Relaxed structures from a DFT study of an O vacancy near the interface of amorphous Al2O3 on β-Ga2O3(-201)

They can include metastable forms and reference structures, such as a clean host or a free molecule. Learned potentials proposed many of the starting structures, and made any amorphous part.

A periodic cell (Al48Ga60O161), relaxed in r2SCAN:
269
Lattice="10.5862 0 0 0.3246 10.5813 0 0 0 25.3893" pbc="T T T"
Al 0.507 9.921 0.02
Ga 5.987 8.654 0.106
Ga 3.701 6.605 0.234
Ga 9.91 2.245 0.325
Ga 7.845 0.124 0.407
Ga 1.741 4.191 0.491
O 5.47 6.912 0.784
O 3.406 4.831 0.906
O 7.646 9.043 1.009
O 0.993 2.641 1.127
O 0.433 5.471 1.097
O 4.803 9.937 1.099
O 9.621 0.442 1.155
O 6.231 3.997 1.168
O 8.422 6.1 1.157
O 6.682 1.414 1.262
O 3.915 1.888 1.251
O 2.642 7.667 1.297
O 10.517 8.466 1.31
O 1.878 10.407 1.315
O 8.833 3.361 1.404
Ga 6.478 5.855 2.021
Ga 4.373 3.728 2.121
Ga 2.1 1.571 2.24
Ga 8.717 7.997 2.178
Ga 3.243 9.252 2.163
Ga 1.067 7.165 2.255
Ga 5.09 0.769 2.422
Ga 7.297 2.875 2.48
Ga 9.405 4.922 2.49
Ga 10.858 10.088 2.618
O 2.788 3.17 3.199
O 4.976 5.285 3.163
O 7.144 7.34 3.151
O 3.335 0.356 3.3
O 5.529 2.502 3.341
O 9.91 6.697 3.263
O 7.689 4.616 3.361
O 2.091 6.008 3.443
O 4.309 8.166 3.42
O 1.502 8.811 3.411
O 0.646 1.04 3.501
O 9.276 9.425 3.452
O 6.477 10.231 3.508
O 8.347 1.742 3.6
O 10.538 3.905 3.585
Ga 3.804 6.475 3.961
Ga 6.008 8.511 4.016
Ga 1.678 4.333 4.08
Ga 7.813 0.079 4.158
Ga 10.03 2.237 4.154
Ga 9.745 6.885 5.13
Ga 3.182 0.52 5.154
Ga 5.371 2.645 5.196
Ga 7.553 4.768 5.206
Ga 1.369 8.958 5.247
O 4.885 0.956 5.716
O 9.256 5.21 5.732
O 0.838 7.282 5.746
O 7.067 3.081 5.752
O 3.055 9.433 5.755
O 4.216 3.839 5.944
O 1.487 4.487 5.942
O 6.402 5.96 5.947
O 3.662 6.604 5.869
O 8.595 8.056 5.949
O 5.856 8.704 5.898
O 7.676 0.257 5.997
O 2.052 1.716 5.968
O 9.863 2.388 6
O 10.779 10.169 5.985
Ga 4.844 5.382 6.946
Ga 1.889 6.234 6.95
Ga 4.088 8.349 6.936
Ga 0.49 1.139 6.992
Ga 8.093 2.029 7.012
Ga 2.669 3.252 6.98
Ga 10.278 4.145 6.985
Ga 7.04 7.489 6.963
Ga 9.217 9.593 6.991
Ga 6.242 10.482 6.97
O 9.295 0.783 8.008
O 6.531 1.446 8.009
O 0.902 2.907 7.995
O 8.715 3.575 8.016
O 3.094 5.026 7.984
O 0.338 5.663 8.01
O 5.262 7.125 7.978
O 2.514 7.779 7.959
O 7.44 9.23 7.993
O 4.703 9.891 7.977
O 1.527 0.07 8.218
O 3.709 2.194 8.214
O 5.876 4.324 8.22
O 8.064 6.426 8.222
O 10.252 8.529 8.218
Ga 3.227 0.506 8.761
Ga 5.39 2.648 8.797
Ga 7.561 4.763 8.813
Ga 9.759 6.854 8.783
Ga 1.366 8.966 8.762
Ga 0.739 3.07 9.849
Ga 2.943 5.17 9.842
Ga 5.13 7.268 9.842
Ga 9.145 0.935 9.861
Ga 7.304 9.38 9.853
O 0.258 1.383 10.402
O 2.443 3.493 10.403
O 4.626 5.606 10.447
O 6.817 7.702 10.431
O 8.993 9.829 10.413
O 5.812 0.007 10.601
O 3.084 0.655 10.618
O 7.976 2.136 10.63
O 10.139 4.265 10.594
O 9.621 7.022 10.65
O 3.963 8.467 10.593
O 1.215 9.114 10.62
O 5.249 2.795 10.663
O 7.414 4.915 10.682
O 1.792 6.356 10.659
Ga 1.308 0.301 11.611
Ga 6.426 1.542 11.649
Ga 3.486 2.424 11.649
Ga 0.184 5.794 11.642
Ga 2.412 7.911 11.638
Ga 4.6 9.996 11.623
Ga 8.605 3.681 11.659
Ga 5.651 4.549 11.722
Ga 7.827 6.657 11.722
Ga 10.036 8.759 11.659
O 1.937 1.829 12.618
O 10.658 10.311 12.611
O 4.686 1.19 12.706
O 4.063 3.986 12.676
O 6.268 6.082 12.738
O 8.481 8.195 12.674
O 2.834 9.635 12.656
O 7.46 0.458 12.825
O 9.65 2.601 12.815
O 6.87 3.329 12.77
O 1.193 4.692 12.79
O 9.058 5.452 12.763
O 0.651 7.565 12.771
O 5.634 8.922 12.843
O 3.421 6.903 12.934
Ga 9.158 0.918 13.33
Ga 2.85 5.216 13.316
Ga 0.763 3.011 13.365
Ga 7.316 9.371 13.432
Ga 5.116 7.293 13.512
Al 2.755 9.749 14.426
Al 4.62 1.225 14.511
Al 6.845 3.393 14.582
Al 9.079 5.545 14.584
Al 0.534 7.683 14.582
O 4.404 10.171 14.938
O 6.243 1.773 14.999
O 1.232 0.248 15.108
O 8.51 3.926 15.077
O 2.699 5.115 15.131
O 10.709 6.032 15.112
O 9.023 0.989 15.155
O 0.687 2.936 15.179
O 2.125 8.272 15.183
O 3.456 2.342 15.294
O 5.575 4.513 15.312
O 7.215 9.5 15.272
O 7.943 6.685 15.356
O 5.277 7.382 15.365
O 9.951 8.774 15.377
Al 3.88 4.002 15.846
Al 1.767 1.705 16.017
Al 6.372 6.091 16.024
Al 7.251 0.711 16.146
Al 10.486 10.384 16.116
Al 9.621 2.773 16.181
Al 5.515 9.095 16.21
Al 1.33 5.268 16.41
Al 8.432 8.31 16.413
O 0.064 1.43 17.028
O 7.951 2.308 17.008
Al 2.299 8.413 17.005
O 5.596 0.179 17.058
O 10.607 4.22 17.205
O 8.727 10.2 17.197
O 3.916 9.117 17.285
O 3.001 4.293 17.362
O 1.496 6.843 17.353
O 6.743 8.108 17.368
O 2.518 1.095 17.528
O 6.858 5.214 17.471
O 0.967 9.526 17.505
O 9.288 7.207 17.711
Al 4.022 0.248 17.917
Al 7.132 3.306 18.277
Al 0.759 0.527 18.424
Al 8.19 5.938 18.366
O 5.312 3.096 18.518
Al 0.313 7.418 18.686
Al 8.128 0.412 18.828
Al 3.801 3.96 18.913
Al 10.333 4.159 18.954
O 8.563 4.28 18.973
Al 6.706 8.301 19.147
O 7.178 1.775 19.402
O 9.723 0.667 19.467
O 10.719 5.814 19.593
O 4.475 0.527 19.661
O 4.211 5.512 19.719
O 2.198 7.94 19.657
O 4.997 8.382 19.709
O 7.796 9.573 19.736
O 7.516 6.806 19.752
O 1.586 0.604 19.949
O 0.502 2.905 19.87
O 10.405 8.576 19.961
Al 5.589 2.067 20.15
Al 3.7 7.162 20.102
Al 2.209 2.388 20.341
Al 4.464 9.765 20.785
Al 0.041 1.364 20.942
O 5.858 3.708 21.014
Al 1.317 8.919 20.994
Al 9.148 9.395 21
Al 5.032 5.282 21.383
Al 0.355 5.832 21.356
Al 7.995 6.417 21.418
O 1.596 4.79 21.838
O 4.145 6.901 21.802
O 2.966 9.456 21.787
O 10.681 10.25 21.827
O 5.548 1.46 21.925
O 9.247 5.201 21.852
O 1.638 1.906 21.974
O 8.717 7.923 21.99
O 6.429 6.211 22.108
O 0.915 7.408 22.051
O 5.617 9.32 22.057
O 9.488 2.158 22.195
O 8.24 10.484 22.275
Al 6.249 0.054 22.73
Al 5.633 3.106 22.761
O 4.324 4.396 22.803
Al 5.523 7.646 22.819
Al 8.932 3.702 22.89
Al 9.316 0.615 23.212
Al 2.648 4.69 23.165
O 7.237 3.676 23.503
Al 3.162 9.415 23.581
Al 1.8 1.73 23.671
Al 1.069 7.322 23.789
Al 8.688 8.197 23.751
O 6.966 7.933 23.998
O 3.107 0.528 24.112
O 2.134 3.372 24.237
O 4.344 8.19 24.195
O 0.284 1.009 24.333
O 2.303 6.115 24.27
O 9.946 6.963 24.275
O 1.588 8.932 24.279
O 5.309 2.39 24.407
O 9.794 4.06 24.424
O 9.489 9.673 24.369
O 6.272 10.482 24.493
O 8.293 1.62 24.655
Al 6.855 2.864 25.144
Al 4.541 0.952 25.151
Al 9.629 5.576 25.316

A periodic cell (Al48Ga60O161, charge +2), relaxed in r2SCAN:
269
Lattice="10.5862 0 0 0.3246 10.5813 0 0 0 25.3893" pbc="T T T"
Al 0.518 9.935 0.061
Ga 6.008 8.673 0.16
Ga 9.914 2.245 0.344
Ga 3.729 6.651 0.302
Ga 7.858 0.14 0.412
Ga 1.739 4.207 0.52
O 3.43 4.835 0.833
O 5.497 6.932 0.813
O 7.675 9.056 1.02
O 1.027 2.623 1.067
O 0.446 5.476 1.096
O 4.819 9.963 1.113
O 9.631 0.465 1.164
O 6.705 1.446 1.247
O 6.23 4.021 1.182
O 8.437 6.114 1.158
O 3.929 1.909 1.261
O 8.808 3.387 1.35
O 2.642 7.7 1.315
O 10.532 8.489 1.321
O 1.89 10.431 1.332
Ga 4.383 3.748 2.112
Ga 6.492 5.866 2.051
Ga 8.731 8.017 2.203
Ga 3.245 9.279 2.199
Ga 2.108 1.587 2.255
Ga 1.071 7.196 2.284
Ga 5.089 0.79 2.456
Ga 7.297 2.892 2.497
Ga 9.401 4.949 2.493
Ga 10.866 10.113 2.646
O 2.774 3.212 3.156
O 4.964 5.303 3.151
O 7.157 7.354 3.162
O 3.339 0.378 3.314
O 5.532 2.514 3.345
O 9.919 6.715 3.265
O 7.692 4.63 3.36
O 2.099 6.023 3.432
O 4.32 8.18 3.422
O 1.511 8.835 3.424
O 0.652 1.073 3.499
O 10.542 3.911 3.548
O 9.286 9.447 3.461
O 6.49 10.242 3.501
O 8.359 1.757 3.586
Ga 3.807 6.492 3.974
Ga 6.017 8.525 4.026
Ga 1.673 4.356 4.078
Ga 7.819 0.1 4.163
Ga 10.032 2.259 4.165
Ga 9.742 6.894 5.138
Ga 3.182 0.526 5.173
Ga 5.37 2.653 5.206
Ga 7.553 4.776 5.213
Ga 1.369 8.966 5.263
O 4.887 0.962 5.715
O 7.069 3.087 5.745
O 9.26 5.213 5.719
O 0.837 7.287 5.742
O 3.056 9.438 5.759
O 4.205 3.848 5.93
O 1.479 4.495 5.934
O 6.392 5.969 5.934
O 3.656 6.612 5.869
O 8.588 8.067 5.941
O 5.852 8.714 5.899
O 7.672 0.27 5.996
O 2.045 1.727 5.959
O 9.858 2.401 6.001
O 10.773 10.181 5.977
Ga 4.837 5.386 6.935
Ga 1.883 6.238 6.949
Ga 4.085 8.353 6.94
Ga 0.483 1.148 6.986
Ga 8.085 2.037 7.014
Ga 2.662 3.26 6.971
Ga 10.27 4.152 6.986
Ga 7.032 7.497 6.953
Ga 9.21 9.602 6.982
Ga 6.238 10.488 6.972
O 9.29 0.787 8
O 6.523 1.453 8.008
O 0.896 2.911 7.989
O 8.706 3.583 8.013
O 3.085 5.025 7.975
O 0.331 5.668 8.005
O 5.256 7.123 7.971
O 2.509 7.781 7.957
O 7.435 9.235 7.985
O 4.699 9.893 7.979
O 1.518 0.08 8.21
O 3.697 2.203 8.21
O 5.86 4.329 8.213
O 8.051 6.431 8.209
O 10.24 8.538 8.211
Ga 3.22 0.512 8.746
Ga 1.357 8.973 8.741
Ga 5.378 2.653 8.79
Ga 7.545 4.769 8.797
Ga 9.746 6.861 8.762
Ga 9.135 0.927 9.846
Ga 0.732 3.057 9.838
Ga 2.93 5.156 9.827
Ga 5.121 7.253 9.827
Ga 7.288 9.376 9.838
O 0.24 1.378 10.408
O 2.426 3.49 10.416
O 6.8 7.702 10.429
O 8.973 9.828 10.416
O 4.604 5.601 10.455
O 5.8 0.006 10.587
O 3.075 0.648 10.607
O 7.959 2.122 10.61
O 10.123 4.25 10.579
O 1.776 6.338 10.647
O 9.597 7.013 10.634
O 3.956 8.448 10.59
O 1.205 9.111 10.6
O 5.227 2.795 10.662
O 7.391 4.911 10.668
Ga 1.302 0.281 11.59
Ga 6.413 1.531 11.628
Ga 3.476 2.41 11.643
Ga 8.586 3.665 11.62
Ga 10.749 5.779 11.603
Ga 2.394 7.898 11.603
Ga 10.018 8.748 11.627
Ga 4.587 9.991 11.592
Ga 5.629 4.54 11.713
Ga 7.808 6.647 11.698
O 1.931 1.802 12.61
O 2.834 9.616 12.637
O 10.659 10.281 12.613
O 4.68 1.186 12.707
O 6.857 3.306 12.737
O 4.042 3.974 12.707
O 9.012 5.426 12.747
O 6.248 6.079 12.738
O 0.634 7.558 12.721
O 8.474 8.171 12.685
O 7.44 0.454 12.83
O 9.612 2.591 12.808
O 1.141 4.684 12.788
O 5.621 8.936 12.826
O 3.377 6.889 12.937
Ga 9.151 0.892 13.294
Ga 0.741 2.981 13.315
Ga 2.801 5.202 13.289
Ga 5.079 7.309 13.444
Ga 7.306 9.361 13.414
Al 2.772 9.707 14.4
Al 4.622 1.201 14.504
Al 6.856 3.349 14.522
Al 9.016 5.509 14.546
Al 0.492 7.72 14.5
O 4.408 10.152 14.944
O 6.248 1.756 15.022
O 10.627 6.075 15.033
O 1.255 0.178 15.127
O 9.038 0.956 15.136
O 0.658 2.835 15.125
O 8.495 3.876 15.103
O 2.595 5.023 15.127
O 2.109 8.226 15.142
O 5.613 4.502 15.202
O 3.443 2.301 15.309
O 5.237 7.42 15.317
O 7.207 9.489 15.271
O 7.901 6.608 15.417
O 9.922 8.759 15.353
Al 3.909 3.984 15.724
Al 6.264 6.09 15.88
Al 1.766 1.654 16.01
Al 7.246 0.652 16.143
Al 9.635 2.627 16.073
Al 10.509 10.335 16.098
Al 1.187 5.381 16.245
Al 5.501 9.104 16.214
Al 8.412 8.319 16.418
O 0.103 1.364 17.01
O 8.049 2.167 17.042
Al 2.314 8.367 16.955
O 5.59 0.189 17.083
O 0.143 4.22 17.13
O 8.755 10.131 17.192
O 3.66 4.463 17.339
O 1.472 6.817 17.309
O 3.909 9.107 17.29
O 6.757 8.191 17.41
O 0.954 9.427 17.497
O 2.493 1.066 17.591
O 6.429 5.52 17.563
O 9.249 7.178 17.706
Al 4.024 0.241 17.959
Al 8.017 6.014 18.293
Al 0.862 0.436 18.403
Al 7.428 2.968 18.446
Al 4.99 4.692 18.355
O 5.679 3.116 18.635
Al 0.313 7.449 18.641
Al 8.251 0.264 18.842
O 8.551 4.341 18.757
Al 10.357 4.264 18.823
Al 6.7 8.335 19.184
O 9.824 0.727 19.394
O 7.336 1.599 19.568
O 10.755 5.83 19.583
O 4.496 0.638 19.695
O 4.485 5.626 19.747
O 2.232 7.833 19.665
O 0.557 3.019 19.802
O 7.472 6.789 19.784
O 5.003 8.484 19.753
O 7.877 9.504 19.785
O 1.486 0.068 20.002
O 10.41 8.523 19.991
Al 5.716 2.033 20.218
Al 3.776 7.218 20.165
Al 4.488 9.872 20.848
Al 0.167 1.107 20.901
Al 1.427 9.014 20.868
Al 1.515 3.314 21.15
O 5.914 3.68 21.076
Al 9.177 9.317 21.088
Al 0.298 6.027 21.332
Al 5.113 5.281 21.433
Al 7.992 6.404 21.445
O 1.625 4.865 21.835
O 9.287 5.193 21.812
O 3.041 9.439 21.849
O 4.158 6.857 21.869
O 10.671 10.206 21.877
O 5.584 1.434 21.969
O 1.686 1.855 21.974
O 9.621 2.176 22.149
O 0.979 7.454 22.079
O 8.748 7.869 22.052
O 5.661 9.319 22.079
O 6.458 6.203 22.191
O 8.273 10.476 22.294
O 4.29 4.332 22.745
Al 6.294 0.031 22.778
Al 5.665 3.074 22.807
Al 8.953 3.679 22.896
Al 5.538 7.665 22.874
Al 9.347 0.626 23.226
Al 2.733 4.827 23.283
O 7.266 3.674 23.511
Al 3.191 9.428 23.632
Al 1.833 1.729 23.755
Al 1.066 7.404 23.823
Al 8.698 8.197 23.822
O 6.976 7.955 24.033
O 3.148 0.558 24.133
O 2.094 3.438 24.169
O 4.367 8.206 24.238
O 0.309 1.014 24.332
O 2.308 6.204 24.282
O 9.967 6.973 24.293
O 1.612 8.984 24.318
O 5.337 2.413 24.442
O 9.833 4.089 24.389
O 9.511 9.681 24.389
O 6.312 10.499 24.528
O 8.334 1.629 24.626
Al 4.587 0.964 25.197
Al 6.894 2.885 25.191
Al 9.642 5.576 25.325

A periodic cell (Al48Ga60O161), relaxed in r2SCAN:
269
Lattice="10.5862 0 0 0.3246 10.5813 0 0 0 25.3893" pbc="T T T"
Al 0.531 9.925 0.017
Ga 6.011 8.665 0.148
Ga 3.729 6.625 0.229
Ga 9.938 2.242 0.317
Ga 7.87 0.128 0.396
Ga 1.753 4.201 0.453
O 5.49 6.923 0.817
O 3.42 4.839 0.882
O 7.67 9.057 1.04
O 1.02 2.651 1.108
O 0.451 5.471 1.105
O 4.823 9.941 1.118
O 9.648 0.45 1.16
O 6.239 4.009 1.196
O 8.441 6.099 1.158
O 6.717 1.422 1.279
O 3.932 1.894 1.251
O 2.66 7.668 1.3
O 10.534 8.471 1.319
O 1.901 10.411 1.313
O 8.825 3.364 1.372
Ga 6.492 5.854 2.035
Ga 4.385 3.738 2.109
Ga 2.12 1.577 2.228
Ga 1.081 7.163 2.244
Ga 8.739 7.999 2.188
Ga 3.256 9.256 2.167
Ga 5.108 0.774 2.425
Ga 7.308 2.876 2.496
Ga 9.416 4.924 2.479
Ga 10.877 10.091 2.614
O 2.801 3.177 3.194
O 4.982 5.285 3.174
O 7.164 7.338 3.168
O 3.348 0.364 3.3
O 5.538 2.502 3.346
O 9.921 6.698 3.263
O 7.706 4.616 3.364
O 2.096 6.015 3.446
O 4.318 8.173 3.43
O 1.519 8.816 3.41
O 0.667 1.045 3.499
O 9.3 9.428 3.467
O 6.488 10.235 3.519
O 8.364 1.747 3.607
O 10.544 3.904 3.575
Ga 3.81 6.48 3.957
Ga 6.02 8.513 4.014
Ga 1.685 4.337 4.067
Ga 7.828 0.082 4.153
Ga 10.049 2.236 4.153
Ga 3.178 0.526 5.147
Ga 9.742 6.892 5.123
Ga 5.366 2.65 5.194
Ga 7.553 4.773 5.204
Ga 1.367 8.964 5.239
O 4.876 0.964 5.723
O 9.254 5.219 5.733
O 0.831 7.293 5.749
O 7.061 3.089 5.754
O 3.048 9.444 5.762
O 4.21 3.842 5.942
O 1.482 4.491 5.934
O 6.397 5.962 5.944
O 3.656 6.609 5.868
O 8.59 8.06 5.947
O 5.851 8.709 5.899
O 7.673 0.263 5.994
O 2.048 1.72 5.966
O 9.862 2.394 5.998
O 10.777 10.174 5.984
Ga 4.837 5.385 6.937
Ga 1.884 6.237 6.939
Ga 4.082 8.352 6.929
Ga 0.485 1.143 6.985
Ga 8.086 2.032 7.004
Ga 2.662 3.256 6.971
Ga 10.274 4.149 6.976
Ga 7.032 7.495 6.954
Ga 9.211 9.599 6.981
Ga 6.235 10.485 6.962
O 9.288 0.786 8.001
O 6.524 1.449 8.008
O 0.895 2.911 7.99
O 8.708 3.579 8.011
O 3.082 5.028 7.977
O 0.333 5.666 8.008
O 5.252 7.125 7.973
O 2.51 7.78 7.96
O 7.432 9.236 7.986
O 4.699 9.89 7.981
O 1.517 0.079 8.218
O 3.696 2.201 8.217
O 5.86 4.328 8.219
O 8.051 6.431 8.216
O 10.24 8.537 8.216
Ga 1.358 8.97 8.747
Ga 3.221 0.509 8.751
Ga 5.38 2.65 8.793
Ga 7.548 4.766 8.797
Ga 9.747 6.859 8.764
Ga 9.125 0.938 9.848
Ga 0.721 3.069 9.839
Ga 2.918 5.171 9.828
Ga 5.108 7.268 9.829
Ga 7.277 9.39 9.839
O 0.233 1.387 10.403
O 2.419 3.5 10.409
O 4.595 5.612 10.448
O 6.791 7.713 10.421
O 8.965 9.836 10.41
O 5.787 0.018 10.591
O 3.068 0.656 10.612
O 7.945 2.134 10.606
O 10.11 4.264 10.575
O 9.591 7.025 10.635
O 3.945 8.462 10.596
O 1.196 9.12 10.606
O 5.221 2.804 10.663
O 7.384 4.92 10.666
O 1.766 6.355 10.652
Ga 1.291 0.295 11.598
Ga 6.404 1.543 11.642
Ga 3.468 2.423 11.647
Ga 8.574 3.677 11.626
Ga 10.735 5.795 11.612
Ga 2.383 7.914 11.623
Ga 10.007 8.763 11.638
Ga 4.578 10.003 11.613
Ga 5.619 4.554 11.714
Ga 7.794 6.663 11.7
O 1.917 1.825 12.6
O 2.819 9.628 12.648
O 10.64 10.302 12.605
O 4.671 1.201 12.716
O 6.851 3.323 12.74
O 4.029 3.994 12.694
O 9.003 5.443 12.745
O 6.233 6.098 12.72
O 0.623 7.576 12.741
O 8.458 8.19 12.676
O 7.439 0.459 12.822
O 9.604 2.597 12.798
O 1.133 4.691 12.771
O 5.62 8.939 12.825
O 3.374 6.899 12.941
Ga 9.14 0.906 13.322
Ga 0.727 2.996 13.325
Ga 2.785 5.215 13.295
Ga 7.298 9.374 13.439
Ga 5.075 7.318 13.47
Al 2.751 9.728 14.422
Al 4.615 1.221 14.527
Al 6.849 3.375 14.537
Al 0.484 7.737 14.535
Al 9.001 5.536 14.553
O 4.393 10.169 14.932
O 6.246 1.779 15.013
O 10.617 6.082 15.036
O 1.232 0.226 15.094
O 0.643 2.871 15.126
O 8.49 3.902 15.099
O 2.564 5.027 15.118
O 9.019 0.977 15.151
O 5.614 4.54 15.188
O 2.094 8.252 15.169
O 3.442 2.344 15.303
O 5.23 7.434 15.329
O 7.194 9.511 15.28
O 7.885 6.642 15.394
O 9.903 8.779 15.366
Al 3.912 4.029 15.727
Al 6.269 6.118 15.926
Al 1.748 1.681 16.009
Al 9.622 2.676 16.117
Al 10.491 10.362 16.124
Al 7.226 0.682 16.177
Al 5.487 9.126 16.234
Al 1.166 5.382 16.269
Al 8.404 8.332 16.459
O 5.554 0.223 17.05
O 0.084 1.408 17.006
Al 2.285 8.396 17.015
O 8.02 2.202 17.051
O 10.71 4.209 17.151
O 8.727 10.156 17.217
O 3.682 4.61 17.303
O 1.431 6.835 17.305
O 3.896 9.127 17.288
O 6.738 8.21 17.411
O 0.952 9.511 17.462
O 2.484 1.098 17.559
O 6.478 5.508 17.576
O 9.243 7.148 17.707
Al 3.997 0.262 17.965
Al 8.069 5.94 18.336
Al 0.827 0.503 18.419
Al 4.974 4.716 18.39
Al 7.403 2.946 18.507
O 5.656 3.145 18.606
Al 0.303 7.367 18.7
O 8.589 4.273 18.805
Al 8.206 0.284 18.899
Al 10.418 4.139 18.888
Al 6.71 8.3 19.201
O 9.787 0.768 19.413
O 7.208 1.573 19.584
O 0.178 5.757 19.584
O 2.237 7.851 19.605
O 4.492 0.582 19.669
O 4.588 5.724 19.74
O 0.657 2.913 19.831
O 7.526 6.771 19.786
O 5.02 8.479 19.764
O 7.88 9.477 19.797
O 1.495 0.081 19.963
O 10.416 8.538 19.956
Al 5.497 2.142 20.227
Al 3.772 7.236 20.173
Al 2.305 3.101 20.72
Al 1.413 9.071 20.805
Al 4.48 9.866 20.835
Al 0.202 1.306 20.905
O 6.009 3.747 21.103
Al 9.202 9.323 21.08
Al 0.428 5.783 21.339
Al 5.131 5.3 21.442
Al 8.048 6.393 21.45
O 1.728 4.662 21.744
O 9.315 5.159 21.836
O 3.02 9.408 21.815
O 10.679 10.236 21.84
O 1.663 1.861 21.928
O 4.16 6.88 21.872
O 5.563 1.482 21.986
O 0.974 7.317 22.021
O 8.764 7.88 22.049
O 5.626 9.348 22.108
O 9.555 2.155 22.173
O 6.488 6.255 22.167
O 8.262 10.452 22.308
Al 6.281 0.071 22.761
Al 5.703 3.125 22.815
Al 8.983 3.672 22.901
O 4.423 4.446 22.888
Al 5.549 7.669 22.859
Al 9.357 0.615 23.184
Al 2.741 4.724 23.189
Al 1.83 1.714 23.645
O 7.306 3.701 23.563
Al 3.182 9.399 23.594
Al 1.07 7.333 23.752
Al 8.702 8.201 23.797
O 6.981 7.957 24.043
O 3.14 0.524 24.111
O 2.168 3.371 24.19
O 4.356 8.179 24.24
O 0.322 1.002 24.327
O 2.287 6.106 24.257
O 9.964 6.971 24.294
O 1.602 8.925 24.28
O 9.87 4.063 24.421
O 9.512 9.678 24.391
O 5.365 2.41 24.451
O 6.31 10.498 24.529
O 8.334 1.624 24.651
Al 4.571 0.97 25.152
Al 6.916 2.879 25.188
Al 9.654 5.574 25.317
